Relaxed structures from a DFT study of an O vacancy near the interface of Al2O3 on As-terminated In0.5Ga0.5As(001)

They can include metastable forms and reference structures, such as a clean host or a free molecule. Learned potentials proposed many of the starting structures, and made any amorphous part.

A periodic cell (Al58As56Ga24H4In24O80), relaxed in r2SCAN:
246
Lattice="11.849 0 0 0 11.7451 0 -0.5169 -0.4714 31.2563" pbc="T T T"
As 0.884 0.691 0.212
As 7.95 2.082 0.178
As 4.234 4.729 0.23
As 10.64 4.806 0.338
As 0.67 6.483 0.343
As 8.085 7.761 0.265
H 5.359 5.719 0.478
As 3.383 9.258 0.568
As 9.605 9.701 0.632
In 11.782 2.748 1.558
In 5.705 8.714 1.592
Ga 2.596 11.392 1.597
Ga 8.512 0.004 1.739
In 5.708 2.918 1.702
Ga 2.605 5.718 1.832
Ga 9.02 5.895 1.838
In 11.714 8.533 1.832
As 4.075 1.26 2.995
As 10.07 1.377 3.114
As 7.389 4.391 3.115
As 4.143 7.165 3.203
As 7.228 10.168 3.195
As 1.414 4.122 3.267
As 1.357 10.082 3.31
As 10.126 7.269 3.489
Ga 8.682 2.82 4.603
Ga 2.825 2.709 4.664
In 5.705 5.696 4.7
Ga 2.785 8.62 4.71
In 11.57 11.6 4.68
In 5.632 11.652 4.655
In 11.709 5.63 4.776
Ga 8.637 8.732 4.763
As 1.401 1.287 6.136
As 7.302 1.352 6.097
As 4.149 4.182 6.171
As 10.017 4.223 6.179
As 1.428 7.166 6.198
As 7.269 7.217 6.173
As 4.108 10.14 6.168
As 10.014 10.164 6.214
Ga 8.646 -0.1 7.629
In 11.661 2.768 7.635
Ga 2.778 5.681 7.635
Ga 8.66 5.745 7.63
In 5.744 2.761 7.678
In 11.641 8.647 7.654
In 5.7 8.688 7.68
Ga 2.741 11.58 7.653
As 4.122 1.295 9.138
As 10.034 1.323 9.1
As 1.393 4.257 9.114
As 7.309 4.287 9.127
As 4.112 7.162 9.107
As 10.017 7.196 9.127
As 1.386 10.123 9.134
As 7.307 10.179 9.125
In 11.634 -0.131 10.595
Ga 2.761 2.793 10.59
Ga 8.696 2.815 10.566
In 5.69 5.73 10.631
In 11.613 5.707 10.599
Ga 2.74 8.605 10.59
Ga 8.667 8.71 10.606
In 5.724 -0.143 10.661
As 1.366 1.372 12.055
As 7.329 1.411 12.075
As 4.102 4.243 12.115
As 10.061 4.199 12.091
As 1.342 7.172 12.075
As 7.279 7.235 12.067
As 4.141 10.04 12.051
As 10.059 10.165 12.087
Ga 2.744 -0.189 13.393
Ga 8.662 5.726 13.446
Ga 8.742 -0.013 13.524
In 5.748 2.836 13.637
Ga 2.659 5.669 13.57
In -0.208 8.677 13.589
In -0.166 2.809 13.672
In 5.696 8.625 13.675
As 4.068 1.236 14.878
As 9.983 7.131 14.934
As 7.398 10.26 14.922
As 1.405 10.232 14.953
As 7.307 4.439 15.083
As 3.933 7.144 15.053
As 10.134 1.329 15.186
As 1.371 4.266 15.239
Ga 8.798 8.783 16.349
In 5.611 -0.217 16.391
Ga 2.715 2.489 16.536
Ga 8.744 2.978 16.459
Ga 2.635 8.753 16.525
In 5.498 5.719 16.616
In -0.176 5.996 16.606
In -0.142 11.465 16.732
As 6.552 7.988 17.523
H 8.402 0.37 17.698
As 7.309 1.421 17.7
As 4.564 3.471 17.807
As 2.036 0.567 18.014
As 10.603 9.414 18.019
As 4.656 9.646 17.958
As 0.804 7.938 18.085
As 10.062 4.563 18.207
Al 3.042 4.025 19.46
O 9.54 -0.189 19.693
O 6.928 5.843 19.748
O 1.478 4.767 19.815
Al -0.124 3.906 19.895
Al 8.68 5.698 19.92
Al 6.967 7.844 19.879
Al 7.455 1.799 20.097
O -0.017 2.085 20.104
O 6.913 9.618 20.142
Al 1.572 1.204 20.332
O 4.401 0.422 20.431
Al 10.325 1.147 20.361
O 8.742 7.479 20.417
Al 8.255 10.707 20.447
Al 5.521 10.833 20.428
O 9.11 2.431 20.456
O 3.92 5.191 20.573
O 6.143 2.851 20.722
O 7.039 0.214 20.802
Al 4.526 2.056 20.771
O 2.758 2.635 20.779
Al 5.588 5.704 20.85
H 1.439 9.88 20.843
Al 2.28 5.951 21.065
O 5.619 7.468 21.139
O 2.828 7.656 21.127
Al 1.123 8.269 21.435
O 8.781 4.933 21.541
O 11.219 4.13 21.595
O 0.609 6.577 21.692
Al 9.695 8.318 21.699
O 11.327 8.99 21.703
O 1.041 0.416 21.91
Al 4.282 8.324 21.904
O 8.946 9.939 21.906
Al 9.435 3.329 22.004
O 4.742 10.053 21.953
O 10.383 0.78 22.132
Al 0.64 10.43 22.313
O 6.321 5.124 22.41
O 4.492 2.727 22.53
Al 6.277 3.32 22.487
O 2.198 4.991 22.583
O 7.891 2.537 22.67
Al 2.814 3.362 22.721
Al 0.369 5.116 22.697
Al 7.999 5.824 22.853
Al -0.119 1.679 23.02
O 9.184 7.175 23.008
Al 9.747 11.071 22.983
O 1.664 9.125 23.081
O 1.256 2.794 23.285
Al 4.862 11.041 23.485
O 10.309 2.894 23.566
O 4.088 7.734 23.639
O 5.958 0.783 23.702
O 11.307 10.713 23.731
O 8.508 -0.061 24.043
Al 7.564 1.438 24.003
O 3.594 0.558 24.074
O 6.178 3.224 24.335
O 8.446 4.786 24.289
O 6.127 9.998 24.32
Al 4.703 1.989 24.391
O -0.295 5.169 24.423
O 7.068 6.788 24.441
Al 2.673 8.688 24.424
O 3.257 3.3 24.629
O 0.231 1.283 24.744
Al 8.82 7.532 24.729
Al 10.036 4.148 24.781
Al 5.336 7.162 24.768
O 8.995 9.222 24.775
O 3.765 10.024 24.777
Al 7.739 10.332 24.925
Al 6.741 4.801 25.028
Al 1.594 2.399 25.122
Al -0.111 -0.305 25.268
O 5.055 5.488 25.252
Al 3.032 -0.244 25.616
O 7.956 1.677 25.773
Al 3.634 4.602 25.8
O 2.377 5.807 25.815
Al 0.684 5.318 25.924
Al 5.318 9.871 25.949
O 1.375 10.739 25.86
O 9.661 6.823 26.046
O 1.948 8.302 25.974
O 5.002 1.93 26.212
O 2.485 1.33 26.251
O 5.203 8.106 26.268
O 10.463 0.142 26.446
O 9.927 3.436 26.401
O 0.949 3.594 26.352
Al 9.549 1.68 26.592
O 7.059 10.221 26.567
Al 6.602 2.413 26.66
O 6.865 4.182 26.675
O 4.375 11.085 26.862
O 11.113 9.255 27.244
Al 1.093 9.544 27.204
O 0.447 6.411 27.33
Al 2.209 7.054 27.255
O 3.573 3.801 27.397
Al 10.131 7.774 27.42
Al 3.581 1.995 27.485
Al 10.696 10.888 27.947
Al 5.17 7.589 28.006
O 3.783 6.471 28.115
Al 1.097 3.449 28.184
O 8.532 8.408 28.216
Al 7.726 9.995 28.188
O 6.94 2.045 28.331
Al 9.674 3.71 28.309
Al 6.75 4.872 28.285
O 0.547 11.06 28.342
O 9.41 1.926 28.357
O 6.586 6.615 28.392
O 1.961 8.518 28.397
O 1.913 1.968 28.636
O 11.336 4.087 28.643
O 9.077 11.105 28.606
Al 4.799 11.224 28.626
O 8.434 4.9 28.764
O 4.765 9.125 28.764
O 4.528 1.326 28.856
O 1.792 4.912 28.92
O 10.275 6.76 28.886
Al 3.61 4.819 28.954
O 6.596 11.142 28.972
Al 0.006 5.793 29.076
Al 8.01 0.806 29.15
O 5.441 4.101 29.157
Al 8.425 6.801 29.193
O 3.076 11.029 29.252
Al 1.608 0.349 29.393
Al 3.122 9.264 29.542
Al 5.735 2.365 29.645
H 9.489 9.457 30.45

A periodic cell (Al58As56Ga24H4In24O80), relaxed in r2SCAN:
246
Lattice="11.849 0 0 0 11.7451 0 -0.5169 -0.4714 31.2563" pbc="T T T"
As 0.883 0.719 0.186
As 7.95 2.07 0.26
As 4.143 4.664 0.253
As 8.006 7.726 0.308
As 10.598 4.787 0.38
As 0.626 6.462 0.414
H 5.246 5.687 0.478
As 3.34 9.236 0.461
As 9.534 9.662 0.654
In 5.658 8.702 1.533
Ga 2.565 11.357 1.536
In 11.762 2.727 1.564
In 5.676 2.892 1.716
Ga 8.473 -0.023 1.753
Ga 2.565 5.691 1.866
Ga 8.963 5.88 1.854
In 11.647 8.528 1.854
As 4.041 1.229 2.978
As 10.048 1.352 3.111
As 7.349 4.374 3.124
As 4.115 7.169 3.175
As 7.166 10.148 3.186
As 1.376 4.097 3.286
As 1.341 10.07 3.278
As 10.08 7.245 3.504
Ga 2.812 2.685 4.645
Ga 8.66 2.8 4.586
In 5.604 11.648 4.641
In 5.675 5.703 4.678
Ga 2.761 8.613 4.68
Ga 8.595 8.729 4.741
In 11.562 11.586 4.654
In 11.679 5.619 4.774
As 1.392 1.265 6.115
As 7.285 1.335 6.079
As 4.133 4.173 6.141
As 4.088 10.125 6.145
As 9.992 4.201 6.164
As 1.413 7.157 6.17
As 7.247 7.206 6.156
As 9.998 10.151 6.181
Ga 8.642 -0.114 7.593
In 5.734 2.758 7.64
In 11.653 2.75 7.595
Ga 2.765 5.67 7.592
Ga 8.641 5.731 7.597
In 11.627 8.639 7.611
In 5.686 8.681 7.647
Ga 2.73 11.565 7.623
As 4.118 1.284 9.096
As 10.035 1.305 9.062
As 1.387 4.242 9.067
As 7.301 4.273 9.096
As 4.102 7.147 9.064
As 10.012 7.181 9.084
As 1.376 10.105 9.097
As 7.308 10.161 9.085
Ga 2.761 2.785 10.531
Ga 8.704 2.801 10.511
In 11.606 5.687 10.539
Ga 2.743 8.596 10.534
In 11.632 -0.151 10.551
In 5.733 -0.147 10.602
In 5.679 5.72 10.581
Ga 8.668 8.69 10.556
As 1.369 1.364 11.993
As 7.351 1.393 12.015
As 10.06 4.188 12.042
As 1.345 7.15 12.004
As 7.285 7.21 12.012
As 4.158 10.029 11.982
As 10.057 10.144 12.044
As 4.107 4.221 12.063
Ga 2.781 -0.175 13.301
Ga 8.65 5.695 13.398
Ga 8.747 -0.03 13.476
Ga 2.661 5.659 13.486
In -0.199 8.642 13.51
In -0.174 2.782 13.602
In 5.788 2.829 13.561
In 5.732 8.632 13.597
As 4.135 1.226 14.787
As 1.417 10.24 14.821
As 3.992 7.108 14.942
As 9.96 7.122 14.87
As 7.4 10.265 14.888
As 10.118 1.331 15.141
As 1.382 4.239 15.146
As 7.319 4.41 15.058
Ga 8.775 8.771 16.3
Ga 2.842 8.857 16.285
In 5.627 -0.207 16.382
Ga 2.789 2.513 16.407
Ga 8.702 2.922 16.471
In 11.524 5.783 16.489
In -0.098 -0.234 16.617
In 5.519 5.715 16.575
As 0.738 7.98 17.509
As 6.585 7.969 17.513
As 4.599 3.49 17.731
H 8.446 0.316 17.757
As 2.117 0.578 17.784
As 7.337 1.355 17.786
As 10.619 9.465 17.917
As 4.671 9.595 17.881
As 10.009 4.515 18.268
H 1.05 7.684 18.962
Al 3.055 3.932 19.417
O 1.462 4.662 19.71
O 9.665 -0.198 19.794
O 6.924 5.898 19.82
Al -0.128 3.795 19.888
Al 6.962 7.86 19.898
O 0.023 2.01 19.987
Al 8.676 5.725 19.991
Al 1.58 1.082 20.072
Al 7.508 1.773 20.209
O 6.99 9.638 20.188
O 4.559 0.365 20.338
O 8.795 7.506 20.423
Al 10.438 1.109 20.549
O 3.873 5.16 20.531
Al 8.381 10.697 20.528
O 9.162 2.388 20.56
O 2.781 2.494 20.625
Al 5.679 10.845 20.626
O 6.129 2.806 20.742
Al 4.524 1.975 20.791
Al 5.52 5.75 20.863
O 7.173 0.191 20.968
Al 2.177 5.842 20.982
O 5.504 7.524 21.071
O 1.101 -0.102 21.256
O 2.681 7.53 21.346
O 0.421 6.387 21.476
O 11.205 3.906 21.632
O 8.781 5.006 21.636
Al 9.853 8.265 21.686
O -0.293 8.88 21.833
Al 4.184 8.333 21.949
O 9.159 9.903 21.912
O 4.783 10.052 22.028
Al 9.386 3.383 22.065
O 10.502 0.837 22.344
Al 1.112 7.815 22.338
Al 0.619 10.408 22.328
O 6.27 5.159 22.417
O 4.425 2.675 22.52
Al 6.215 3.352 22.484
O 2.028 4.794 22.468
O 7.852 2.605 22.696
Al 0.234 5.086 22.654
Al 2.741 3.246 22.787
O 1.938 9.414 22.944
Al 7.948 5.932 22.952
O 9.305 7.196 23.028
Al 9.748 10.893 23.249
O 1.288 2.439 23.34
Al 11.434 1.958 23.367
Al 4.858 11.02 23.576
O 5.934 0.787 23.714
O 10.176 3.16 23.739
O 4.115 7.779 23.677
O 11.428 10.742 23.817
O 8.47 0.026 24.043
Al 7.512 1.513 24.037
O 3.596 0.484 24.15
O 6.126 3.187 24.321
O 7.104 7.102 24.276
Al 4.668 1.962 24.446
O 8.328 4.926 24.439
O -0.312 5.369 24.368
Al 2.605 8.69 24.411
O 6.11 10.038 24.424
O 3.237 3.336 24.637
O 9.063 9.443 24.581
Al 8.862 7.715 24.687
Al 5.389 7.218 24.771
Al 0.99 6.645 24.924
O -0.032 1.445 25.028
Al 10.032 4.466 24.989
O 3.721 9.928 24.974
Al 7.719 10.449 24.993
Al 6.658 4.675 25.113
O 5.064 5.522 25.239
Al 1.545 2.409 25.252
Al -0.112 -0.242 25.39
Al 3.052 -0.275 25.722
O 1.352 8.284 25.671
O 7.949 1.708 25.814
Al 3.526 4.684 25.819
O 1.375 10.775 25.945
O 2.361 6.002 25.975
O 9.715 6.956 25.991
Al 5.332 9.85 26.061
O 4.997 1.922 26.249
O 2.503 1.315 26.289
O 5.273 8.081 26.322
O 1.033 3.611 26.357
O 10.352 0.072 26.495
O 9.877 3.53 26.494
Al 9.59 1.729 26.597
O 7.111 10.249 26.625
O 6.78 4.115 26.748
Al 6.59 2.344 26.766
O 4.444 11.134 26.913
Al 1.004 9.443 27.13
O 11.05 9.269 27.331
O 3.648 3.869 27.411
Al 3.552 2.063 27.526
Al 10.425 7.602 27.471
Al 2.081 6.705 27.694
O 0.254 6.762 27.658
Al 10.659 10.888 28.028
Al 1.085 3.599 28.078
Al 5.201 7.59 28.055
O 2.14 8.536 28.168
O 3.861 6.469 28.309
O 8.391 8.438 28.325
Al 7.708 10.023 28.285
O 9.442 1.925 28.381
O 6.959 2.056 28.433
Al 9.689 3.716 28.368
Al 6.747 4.812 28.355
O 6.577 6.554 28.422
O 0.511 11.107 28.369
O 1.919 2.106 28.657
O 11.349 4.143 28.726
O 9.072 11.112 28.745
Al 4.817 11.298 28.664
O 8.412 4.849 28.819
O 1.835 5.134 28.762
O 4.832 9.168 28.768
O 4.519 1.382 28.891
Al 3.69 4.801 29.016
O 10.095 6.752 29.012
O 6.593 11.213 29.029
Al 8.053 0.827 29.218
Al -0.18 5.855 29.209
Al 8.299 6.862 29.185
O 3.072 11.082 29.228
Al 1.595 0.428 29.349
O 5.451 4.083 29.277
Al 3.152 9.309 29.442
Al 5.738 2.351 29.733
H 9.419 9.389 30.473

A periodic cell (Al58As56Ga24H4In24O80), relaxed in HSE06:
246
Lattice="11.849 0 0 0 11.7451 0 -0.5169 -0.4714 31.2563" pbc="T T T"
As 0.919 0.735 0.212
As 7.949 2.094 0.243
As 4.136 4.735 0.173
As 8.113 7.745 0.267
As 10.647 4.836 0.405
H 5.239 5.763 0.371
As 0.655 6.503 0.509
As 3.44 9.324 0.611
As 9.588 9.695 0.651
In 5.774 8.731 1.542
In 11.806 2.754 1.559
Ga 2.642 11.457 1.585
Ga 8.516 0.011 1.746
In 5.705 2.946 1.669
Ga 2.624 5.722 1.893
Ga 8.995 5.935 1.862
In 11.677 8.612 1.893
As 4.102 1.301 2.999
As 10.085 1.389 3.105
As 7.371 4.412 3.105
As 4.187 7.197 3.175
As 7.239 10.175 3.199
As 1.413 4.119 3.288
As 1.389 10.132 3.297
As 10.131 7.28 3.517
Ga 8.684 2.83 4.575
In 5.65 11.667 4.637
Ga 2.842 2.72 4.67
In 5.71 5.72 4.689
Ga 2.803 8.638 4.675
In 11.585 11.619 4.666
In 11.719 5.642 4.776
Ga 8.641 8.752 4.766
As 1.414 1.292 6.127
As 7.314 1.36 6.079
As 4.127 10.152 6.142
As 4.169 4.201 6.159
As 10.023 4.227 6.158
As 1.447 7.183 6.169
As 7.276 7.226 6.164
As 10.039 10.18 6.2
Ga 8.666 -0.089 7.604
In 5.761 2.771 7.648
In 11.671 2.774 7.601
Ga 2.791 5.697 7.604
Ga 8.67 5.75 7.604
In 5.712 8.701 7.649
In 11.661 8.656 7.618
Ga 2.757 11.584 7.628
As 4.145 1.3 9.103
As 10.061 1.328 9.073
As 1.401 4.264 9.072
As 7.321 4.288 9.101
As 4.132 7.172 9.073
As 10.043 7.2 9.088
As 1.4 10.122 9.104
As 7.326 10.18 9.09
Ga 2.776 2.8 10.535
Ga 8.717 2.815 10.526
In 11.622 5.701 10.55
Ga 2.763 8.613 10.548
In 5.751 -0.137 10.611
In 11.648 -0.139 10.556
In 5.698 5.732 10.584
Ga 8.688 8.704 10.561
As 1.377 1.377 11.996
As 7.359 1.401 12.027
As 1.358 7.162 12.013
As 7.297 7.223 12.014
As 4.18 10.044 11.997
As 4.125 4.235 12.065
As 10.076 4.204 12.053
As 10.077 10.157 12.051
Ga 2.789 -0.162 13.308
Ga 8.653 5.705 13.41
Ga 8.757 -0.026 13.489
Ga 2.672 5.665 13.494
In -0.191 8.648 13.517
In -0.169 2.787 13.608
In 5.79 2.834 13.566
In 5.745 8.635 13.604
As 4.134 1.242 14.801
As 1.426 10.242 14.824
As 4.008 7.112 14.948
As 9.971 7.131 14.881
As 7.401 10.265 14.898
As 7.312 4.413 15.064
As 10.131 1.334 15.151
As 1.381 4.242 15.152
Ga 8.781 8.775 16.314
Ga 2.844 8.856 16.289
In 5.62 -0.205 16.376
Ga 2.775 2.514 16.427
Ga 8.703 2.926 16.475
In 11.523 5.78 16.494
In -0.081 -0.236 16.615
In 5.513 5.71 16.586
As 0.738 7.976 17.502
As 6.573 7.969 17.512
H 8.428 0.316 17.727
As 2.133 0.554 17.798
As 7.321 1.353 17.765
As 4.57 3.496 17.767
As 10.641 9.468 17.915
As 4.678 9.598 17.872
As 10.002 4.488 18.252
H 1.059 7.689 18.954
Al 3.015 3.944 19.455
O 9.599 -0.234 19.735
O 1.415 4.651 19.756
O 6.894 5.899 19.829
Al -0.147 3.722 19.873
Al 6.931 7.839 19.905
O 0.014 1.931 19.98
Al 8.65 5.709 19.977
Al 1.584 1.014 20.108
Al 7.476 1.735 20.193
O 6.948 9.609 20.197
O 4.524 0.347 20.335
O 8.789 7.484 20.395
Al 10.402 1.047 20.503
O 9.14 2.333 20.527
Al 8.338 10.667 20.513
O 3.827 5.176 20.551
Al 5.632 10.815 20.623
O 2.756 2.484 20.665
O 6.113 2.786 20.711
Al 4.513 1.962 20.766
O 7.13 0.159 20.949
Al 5.485 5.745 20.87
Al 2.132 5.846 21.049
O 5.458 7.51 21.086
O 1.162 -0.179 21.305
O 2.627 7.512 21.481
O 11.163 3.836 21.596
O 8.764 4.957 21.603
O 0.394 6.357 21.601
Al 9.846 8.239 21.67
O -0.299 8.836 21.898
O 9.155 9.878 21.868
Al 9.354 3.323 22.023
Al 4.156 8.311 22.007
O 4.743 10.035 22.032
O 10.511 0.734 22.278
O 6.255 5.127 22.396
Al 0.64 10.347 22.386
O 4.433 2.664 22.496
Al 6.195 3.327 22.462
O 2.012 4.753 22.492
Al 1.051 7.761 22.542
Al 0.21 4.954 22.64
O 7.812 2.56 22.651
Al 2.727 3.187 22.732
Al 7.937 5.88 22.921
O 9.246 7.174 22.986
O 1.884 9.334 23.135
Al 9.743 10.857 23.215
Al 11.428 1.843 23.324
O 1.249 2.426 23.291
Al 4.841 11.013 23.581
O 5.916 0.775 23.75
O 10.123 3.001 23.683
O 4.121 7.752 23.733
O 11.406 10.71 23.827
O 8.499 0.043 24.024
Al 7.497 1.502 24.027
O 3.565 0.533 24.12
O 6.13 3.172 24.313
O -0.398 5.203 24.307
O 7.075 7.024 24.251
Al 4.653 1.967 24.441
O 8.332 4.853 24.384
O 6.17 10.044 24.381
O 9.049 9.442 24.509
O 3.226 3.289 24.601
Al 8.781 7.724 24.621
Al 2.709 8.665 24.573
Al 5.392 7.179 24.803
Al 9.992 4.306 24.904
O 3.826 10.02 24.861
O 0.002 1.368 24.979
Al 7.748 10.474 24.974
Al 6.678 4.662 25.095
Al 0.811 6.405 25.091
Al 1.539 2.365 25.202
O 5.085 5.482 25.261
Al -0.118 -0.298 25.398
Al 3.058 -0.266 25.685
O 7.904 1.676 25.817
Al 3.534 4.636 25.767
O 2.404 5.925 25.814
O 1.388 10.749 25.93
O 9.521 7.008 25.976
Al 5.376 9.877 26.007
O 2.198 8.413 26.233
O 2.483 1.301 26.294
O 4.95 1.995 26.264
O 0.977 3.589 26.263
O 5.333 8.115 26.31
O 10.339 0.067 26.487
O 9.863 3.467 26.453
Al 9.532 1.684 26.608
O 7.144 10.262 26.608
O 6.828 4.123 26.742
Al 6.562 2.362 26.758
O 0.283 6.792 26.776
O 4.449 11.122 26.887
Al 10.587 7.568 27.218
O 11.138 9.28 27.251
Al 1.128 9.557 27.309
O 3.49 3.886 27.422
Al 2.093 6.945 27.408
Al 3.502 2.066 27.537
Al 1.093 3.652 27.97
Al 5.194 7.622 28.037
Al 10.639 10.85 27.994
O 3.816 6.526 28.178
Al 9.692 3.722 28.302
Al 6.757 4.868 28.337
Al 7.707 10.031 28.28
O 9.378 1.947 28.375
O 6.905 2.045 28.423
O 6.582 6.599 28.424
O 8.414 8.479 28.407
O 0.484 11.135 28.366
O 1.875 2.147 28.636
O 1.645 5.338 28.643
O 1.799 8.457 28.587
O 11.351 4.095 28.703
O 9.061 11.135 28.725
Al 4.763 11.242 28.651
O 8.464 4.931 28.758
O 10.366 6.76 28.807
O 4.711 9.156 28.779
O 4.462 1.358 28.895
Al 3.617 4.909 28.937
O 6.556 11.186 29.016
Al 8.45 6.867 29.096
Al 8.004 0.827 29.204
O 5.419 4.114 29.191
O 2.997 11.049 29.191
Al 1.569 0.468 29.345
Al -0.099 5.721 29.368
Al 3.062 9.278 29.555
Al 5.673 2.377 29.691
H 9.498 9.431 30.48

A periodic cell (Al58As56Ga24H4In24O80), relaxed in HSE06:
246
Lattice="11.849 0 0 0 11.7451 0 -0.5169 -0.4714 31.2563" pbc="T T T"
As 0.88 0.718 0.184
As 4.162 4.677 0.249
As 7.958 2.082 0.259
As 8.012 7.733 0.323
As 10.61 4.792 0.37
As 0.621 6.468 0.413
H 5.259 5.706 0.474
As 3.344 9.236 0.469
As 9.533 9.659 0.662
In 5.664 8.712 1.53
Ga 2.575 11.369 1.531
In 11.772 2.733 1.556
In 5.675 2.9 1.709
Ga 8.478 -0.017 1.75
Ga 8.968 5.879 1.849
Ga 2.572 5.701 1.854
In 11.648 8.535 1.851
As 4.052 1.236 2.976
As 10.057 1.36 3.103
As 7.35 4.373 3.116
As 4.124 7.177 3.166
As 7.166 10.155 3.181
As 1.376 4.107 3.276
As 1.343 10.076 3.268
As 10.09 7.247 3.498
Ga 2.813 2.693 4.64
Ga 8.665 2.804 4.582
In 11.567 11.59 4.646
In 5.609 11.652 4.639
In 5.68 5.709 4.668
Ga 2.763 8.618 4.674
Ga 8.599 8.733 4.735
In 11.684 5.625 4.769
As 1.389 1.271 6.11
As 7.285 1.339 6.077
As 4.14 4.181 6.134
As 7.247 7.21 6.149
As 4.093 10.131 6.141
As 10.001 4.207 6.16
As 1.412 7.164 6.167
As 10.007 10.157 6.174
Ga 8.645 -0.11 7.59
In 5.736 2.765 7.634
In 11.655 2.756 7.592
Ga 2.769 5.677 7.59
Ga 8.645 5.737 7.594
In 11.629 8.646 7.607
In 5.689 8.685 7.641
Ga 2.732 11.572 7.621
As 4.125 1.292 9.093
As 10.042 1.31 9.061
As 1.384 4.247 9.065
As 7.299 4.278 9.093
As 4.109 7.155 9.062
As 10.019 7.189 9.082
As 1.373 10.111 9.095
As 7.307 10.164 9.081
Ga 2.763 2.792 10.532
Ga 8.704 2.806 10.511
In 11.609 5.694 10.537
Ga 2.745 8.604 10.534
In 5.736 -0.142 10.597
In 11.633 -0.145 10.551
In 5.682 5.726 10.578
Ga 8.671 8.695 10.556
As 1.366 1.37 11.993
As 7.347 1.395 12.016
As 10.065 4.196 12.04
As 1.344 7.156 12.005
As 7.281 7.216 12.011
As 4.165 10.038 11.982
As 10.062 10.15 12.046
As 4.113 4.229 12.064
Ga 2.785 -0.166 13.301
Ga 8.648 5.699 13.398
Ga 8.747 -0.026 13.48
Ga 2.664 5.667 13.49
In -0.197 8.647 13.51
In -0.175 2.79 13.6
In 5.787 2.832 13.56
In 5.733 8.638 13.595
As 4.136 1.237 14.795
As 1.42 10.243 14.82
As 4 7.119 14.946
As 9.964 7.128 14.87
As 7.391 10.268 14.892
As 10.122 1.339 15.142
As 1.374 4.248 15.147
As 7.312 4.413 15.059
Ga 8.775 8.777 16.297
Ga 2.843 8.867 16.291
In 5.625 -0.198 16.385
Ga 2.783 2.527 16.411
Ga 8.704 2.931 16.475
In 11.521 5.793 16.49
In -0.088 -0.224 16.605
In 5.515 5.72 16.574
As 0.726 7.994 17.497
As 6.578 7.974 17.514
As 4.606 3.492 17.733
H 8.451 0.321 17.752
As 2.127 0.572 17.78
As 7.339 1.356 17.783
As 10.624 9.482 17.899
As 4.684 9.6 17.88
As 10.015 4.513 18.268
H 1.034 7.697 18.949
Al 3.06 3.922 19.429
O 1.467 4.649 19.721
O 9.65 -0.199 19.796
O 6.925 5.9 19.829
Al -0.123 3.78 19.892
Al 6.957 7.854 19.903
O 0.021 1.996 19.987
Al 8.676 5.724 19.996
Al 1.576 1.063 20.074
Al 7.507 1.76 20.209
O 6.986 9.63 20.2
O 4.554 0.35 20.348
O 8.796 7.502 20.424
O 3.876 5.152 20.542
Al 8.374 10.692 20.532
Al 10.435 1.099 20.552
O 9.159 2.38 20.56
O 2.786 2.482 20.637
Al 5.673 10.833 20.631
O 6.128 2.789 20.747
Al 4.526 1.958 20.8
Al 5.521 5.745 20.87
O 7.164 0.18 20.965
Al 2.18 5.83 20.996
O 5.5 7.515 21.082
O 1.083 -0.124 21.251
O 2.681 7.519 21.359
O 0.43 6.371 21.486
O 11.207 3.892 21.631
O 8.786 4.996 21.636
Al 9.839 8.261 21.694
O -0.304 8.858 21.847
O 9.161 9.903 21.911
Al 4.181 8.324 21.961
O 4.78 10.043 22.037
Al 9.388 3.371 22.063
O 10.502 0.829 22.343
Al 1.11 7.799 22.348
Al 0.603 10.391 22.329
O 6.276 5.144 22.418
O 4.43 2.663 22.524
Al 6.218 3.338 22.487
O 2.033 4.782 22.477
O 7.853 2.594 22.698
Al 0.239 5.064 22.656
Al 2.746 3.232 22.779
O 1.923 9.402 22.949
Al 7.951 5.911 22.954
O 9.274 7.196 23.029
O 1.292 2.432 23.332
Al 9.738 10.881 23.259
Al 11.443 1.944 23.358
Al 4.855 11.014 23.585
O 5.935 0.781 23.728
O 10.182 3.143 23.731
O 4.107 7.778 23.689
O 11.417 10.736 23.822
Al 7.511 1.51 24.044
O 8.466 0.021 24.053
O 3.601 0.48 24.154
O 6.132 3.184 24.324
O 7.089 7.059 24.303
Al 4.669 1.958 24.45
O 8.339 4.912 24.437
O -0.315 5.358 24.363
Al 2.6 8.695 24.418
O 6.103 10.029 24.43
O 3.237 3.324 24.631
O 9.038 9.433 24.573
Al 8.843 7.706 24.69
Al 5.372 7.207 24.784
Al 0.996 6.639 24.92
O -0.012 1.435 25.015
Al 10.038 4.441 24.977
O 3.72 9.929 24.974
Al 7.706 10.449 24.994
Al 6.654 4.69 25.101
Al 1.556 2.4 25.242
O 5.045 5.51 25.236
Al -0.107 -0.243 25.391
Al 3.055 -0.277 25.723
O 1.356 8.277 25.677
O 7.946 1.709 25.817
Al 3.508 4.671 25.82
O 1.377 10.768 25.945
O 2.357 5.999 25.979
O 9.712 6.977 25.992
Al 5.329 9.845 26.068
O 2.506 1.309 26.288
O 4.994 1.927 26.25
O 1.058 3.607 26.347
O 5.269 8.078 26.329
O 10.363 0.086 26.498
O 9.885 3.519 26.489
Al 9.578 1.728 26.607
O 7.102 10.252 26.626
O 6.78 4.129 26.738
Al 6.586 2.361 26.755
O 4.442 11.131 26.912
Al 1.005 9.442 27.136
O 11.049 9.271 27.332
O 3.644 3.866 27.412
Al 3.547 2.063 27.525
Al 10.448 7.595 27.46
Al 2.083 6.704 27.697
O 0.258 6.763 27.668
Al 10.656 10.89 28.026
Al 1.096 3.605 28.068
Al 5.202 7.59 28.063
O 2.137 8.536 28.175
O 3.859 6.471 28.311
Al 7.692 10.039 28.289
O 9.435 1.934 28.385
O 6.955 2.066 28.421
Al 9.692 3.72 28.366
Al 6.751 4.811 28.352
O 6.573 6.55 28.432
O 8.348 8.457 28.36
O 0.507 11.102 28.37
O 1.916 2.104 28.651
O 11.354 4.149 28.71
O 9.064 11.125 28.731
Al 4.811 11.305 28.66
O 8.414 4.849 28.813
O 1.842 5.133 28.761
O 4.831 9.168 28.767
O 4.514 1.384 28.89
Al 3.692 4.801 29.01
O 10.085 6.762 28.996
O 6.584 11.228 29.03
Al 8.046 0.839 29.211
Al -0.194 5.857 29.211
Al 8.29 6.877 29.187
O 3.072 11.082 29.228
Al 1.592 0.428 29.346
O 5.452 4.083 29.27
Al 3.154 9.31 29.443
Al 5.737 2.352 29.721
H 9.402 9.393 30.479
